Relaxed surfaces of Sr2V2O7 (P-1)

Miller indices refer to the conventional cell with roughly a = 7.1 Å, b = 7.1 Å, c = 13.0 Å, alpha = 99.3°, beta = 93.6°, gamma = 90.9°. A slab's termination, or an adsorbate's site, needn't be the most stable one. Unless it was free, the lattice is the bulk crystal's, which may come from another functional.

A (010) slab (56 O, 16 Sr and 16 V atoms), relaxed in r2SCAN:
88
Lattice="7.0519 0 0 0.8123 12.9535 0 0 0 29.2809" pbc="T T F"
O 2.994 12.221 7.643
O 4.023 9.186 7.678
O 5.317 6.722 8.048
O 6.712 4.167 8.148
O 7.597 11.105 8.471
Sr 5.058 11.204 8.565
V 4.445 8.09 8.822
V 1.901 12.056 8.862
V 6.2 5.485 8.995
O 0.654 0.797 9.478
O 3.042 2.602 9.519
O 3.046 7.524 9.6
Sr 5.537 2.382 9.73
Sr 2.605 5.085 9.903
O 0.413 6.206 9.894
O 5.458 8.981 9.912
O 5.113 4.838 10.14
Sr 1.069 8.992 10.073
O 2.75 11.222 10.08
O 5.64 12.901 10.302
V 1.741 1.929 10.373
O 0.739 3.226 10.784
O 7.084 10.882 11.557
O 2.287 1.214 11.789
V 6.152 12.265 11.771
O 5.016 2.94 12.218
Sr 6.694 5.227 12.3
O 2.543 9.318 12.305
O 2.27 5.059 12.385
O 7.337 7.848 12.367
O 4.564 6.632 12.459
Sr 5.134 9.099 12.512
O 6.424 0.496 12.596
Sr 2.36 11.855 12.629
O 4.87 11.784 12.757
V 5.903 2.07 13.337
V 3.326 5.973 13.368
V 1.477 8.524 13.367
Sr 2.637 2.785 13.721
O 7.19 3.012 13.817
O 2.39 7.227 14.26
O 0.763 9.591 14.406
O 3.907 4.911 14.517
O 1.997 0.482 14.643
O 4.836 1.807 14.637
O 3.738 10.332 14.764
O 6.882 5.652 14.874
O 5.255 8.015 15.021
O 7.507 12.231 15.464
Sr 5.008 12.458 15.56
V 0.93 0.219 15.944
V 6.168 6.719 15.913
V 4.319 9.27 15.913
O 2.775 3.458 16.524
O 0.409 1.793 16.685
Sr 5.285 3.387 16.652
Sr 2.511 6.144 16.769
O 3.081 8.611 16.822
O 7.361 7.395 16.914
O 5.375 10.184 16.895
O 5.102 5.924 16.976
Sr 0.951 10.015 16.98
O 2.629 12.302 17.063
O 4.546 1.076 17.492
V 1.493 2.977 17.51
O 0.561 4.36 17.724
O 6.907 12.016 18.497
V 5.091 0.36 18.908
O 2.005 2.342 18.979
O 2.532 10.405 19.141
O 4.895 4.021 19.201
Sr 6.576 6.251 19.208
O 2.188 6.262 19.369
O 7.232 9.037 19.387
Sr 5.04 10.158 19.378
Sr 2.108 12.86 19.551
O 4.599 7.719 19.681
O 6.178 1.492 19.802
O 4.603 12.64 19.762
V 1.445 9.758 20.286
V 5.744 3.187 20.419
V 3.2 7.153 20.459
Sr 2.587 4.038 20.716
O 7.1 4.138 20.81
O 0.933 11.075 21.133
O 2.329 8.521 21.233
O 4.651 3.022 21.638
O 3.622 6.057 21.603

A (100) slab (56 O, 16 Sr and 16 V atoms), relaxed in r2SCAN:
88
Lattice="7.0995 0 0 -2.0758 12.8119 0 0 0 29.5965" pbc="T T F"
O -0.054 1.25 7.817
O 3.085 4.695 7.835
O 5.68 3.81 8.099
O -0.501 11.65 8.101
O 0.991 9.243 8.269
Sr 1.023 3.507 8.433
V 0.895 0.315 8.81
V 4.395 4.566 8.855
V 0.724 10.675 9.028
O 2.17 11.542 9.334
O 2.117 1.336 9.379
Sr 4.827 1.276 9.476
O 4.988 6.154 9.59
O 3.919 3.53 10.122
Sr 0.463 7.634 10.11
O 4.866 12.711 10.107
O 2.917 8.094 10.17
O 1.169 5.199 10.342
Sr 4.086 10.362 10.448
O -0.01 10.196 10.494
O -0.249 2.977 10.801
V 4.147 7.151 10.821
O 5.298 8.284 11.33
V 0.529 4.25 11.567
O 4.975 1.281 12.082
O 3.585 6.258 12.135
Sr 0.541 0.995 12.197
O -0.668 5.2 12.528
O 0.608 12.613 12.534
O 1.645 3.518 12.624
Sr 4.199 3.868 12.555
O 0.734 7.682 12.682
O 2.638 9.975 12.677
O 4.942 11.314 12.717
Sr 0.05 10.09 12.965
V 3.965 0.594 13.258
V -0.142 6.577 13.621
V 3.652 10.818 13.705
O 3.436 1.84 14.252
Sr 3.079 7.455 14.271
O 2.784 12.272 14.348
O 5.702 7.311 14.413
O 0.415 1.171 14.689
O 3.632 4.93 14.812
O 0.957 6.023 14.784
O 4.174 9.782 14.908
O 5.986 3.642 15.183
O -0.272 11.493 15.249
Sr 1.51 3.498 15.326
O 1.153 9.113 15.344
V 0.936 0.135 15.891
V 4.731 4.376 15.976
V 0.624 10.359 16.339
Sr 4.539 0.863 16.632
O 1.951 0.978 16.92
O 3.854 3.271 16.915
O 4.67 12.451 16.879
Sr 0.389 7.085 17.041
O 2.944 7.435 16.972
O 5.257 5.753 17.069
O 1.905 11.152 17.063
Sr 4.047 9.958 17.4
O 1.004 4.695 17.462
O -0.386 9.672 17.515
V 4.06 6.703 18.029
O 6.39 2.669 18.267
V 0.441 3.802 18.775
O 4.838 7.976 18.795
Sr 0.502 0.591 19.149
O 4.598 0.757 19.102
O 3.42 5.754 19.254
O 1.672 2.859 19.426
Sr 4.125 3.319 19.486
O 0.669 7.423 19.474
O 4.746 11.054 19.489
O -0.4 4.799 20.006
Sr -0.239 9.677 20.12
O 2.472 9.617 20.217
O 0.343 12.223 20.263
V 3.865 0.278 20.568
V 0.194 6.387 20.741
V 3.693 10.638 20.787
Sr 3.566 7.446 21.164
O 3.598 1.71 21.327
O -1.091 7.143 21.498
O 3.014 12.115 21.496
O 1.503 6.258 21.761
O 4.642 9.703 21.78

A (001) slab (28 O, 8 Sr and 8 V atoms), relaxed in r2SCAN with the first 16 atoms held:
44
Lattice="7.0519 0 0 -0.1095 7.0987 0 0 0 27.1779" pbc="T T F"
V 0.148 6.215 11.54
V 4.531 1.952 11.795
Sr 3.426 5.618 12.164
Sr 0.726 2.798 12.363
O 3.27 2.884 12.439
O 5.934 5.588 12.438
O 1.138 0.142 12.513
O 5.483 1.487 13.101
O 2.073 4.644 14.107
O 3.691 6.745 14.612
O 0.955 1.99 14.755
Sr 6.343 6.719 14.803
O 6.198 4.072 14.882
Sr 3.547 2.226 15.017
V 2.654 5.606 15.345
V 6.925 2.853 15.735
O 6.747 1.203 7.724
O 4.029 2.856 8.27
O 6.317 4.461 8.345
O 1.934 6.892 8.349
Sr 4.499 0.364 8.643
Sr 1.735 4.359 8.709
V 0.779 0.812 8.905
V 5.027 3.849 9.184
O 1.357 2.176 9.713
O 3.996 5.13 9.657
O 6.611 7.049 10.075
O 5.559 2.928 10.689
O 3.905 0.629 10.991
O 1.213 4.944 11.085
O 1.392 6.367 16.133
O 5.712 1.717 16.168
O 3.566 4.556 16.485
O 0.712 3.449 17.189
O 5.843 6.085 17.458
O 2.958 1.746 17.552
V 4.567 5.071 17.951
V 1.591 2.341 18.356
Sr 5.142 1.233 18.526
Sr 1.112 5.707 18.491
O 5.177 3.766 18.771
O 0.597 1.06 18.915
O 3.607 6.096 18.889
O 1.961 3.439 19.523
